Relaxed surfaces of ReNi3Te8 (P-3m1)

Miller indices refer to the conventional cell with roughly a = 7.7 Å, c = 5.3 Å. A slab's termination, or an adsorbate's site, needn't be the most stable one. Unless it was free, the lattice is the bulk crystal's, which may come from another functional.

A (0001) slab (12 Ni, 4 Re and 32 Te atoms), relaxed in r2SCAN:
48
Lattice="7.7692 0 0 0 13.3848 0 0 0 22.9668" pbc="T T F"
Te 2 1.093 7.311
Te 5.769 1.093 7.311
Te 3.885 4.344 7.31
Te 1.884 7.785 7.311
Te 5.885 7.785 7.311
Te 0 11.036 7.31
Te 0 4.416 7.415
Te 3.885 11.108 7.415
Re 3.885 6.646 8.615
Re 0 13.338 8.615
Ni 1.941 3.303 8.709
Ni 5.828 3.303 8.709
Ni 0 6.651 8.717
Ni 1.943 9.996 8.709
Ni 5.826 9.996 8.709
Ni 3.885 13.344 8.717
Te 3.885 2.195 9.92
Te 0 8.888 9.92
Te 0 2.224 10.107
Te 1.916 5.533 10.117
Te 5.853 5.533 10.117
Te 3.885 8.917 10.107
Te 1.969 12.226 10.117
Te 5.801 12.226 10.117
Te 1.969 1.061 12.849
Te 5.801 1.061 12.849
Te 1.916 7.754 12.849
Te 5.853 7.754 12.849
Te 3.885 4.37 12.86
Te 0 11.063 12.86
Te 0 4.399 13.047
Te 3.885 11.092 13.047
Ni 0 6.636 14.25
Ni 3.885 13.328 14.25
Ni 1.943 3.291 14.258
Ni 5.826 3.291 14.258
Ni 1.941 9.984 14.258
Ni 5.828 9.984 14.258
Re 3.885 6.641 14.352
Re 0 13.333 14.352
Te 3.885 2.179 15.552
Te 0 8.871 15.552
Te 0 2.251 15.657
Te 1.884 5.502 15.656
Te 5.885 5.502 15.656
Te 3.885 8.943 15.657
Te 2 12.194 15.656
Te 5.769 12.194 15.656
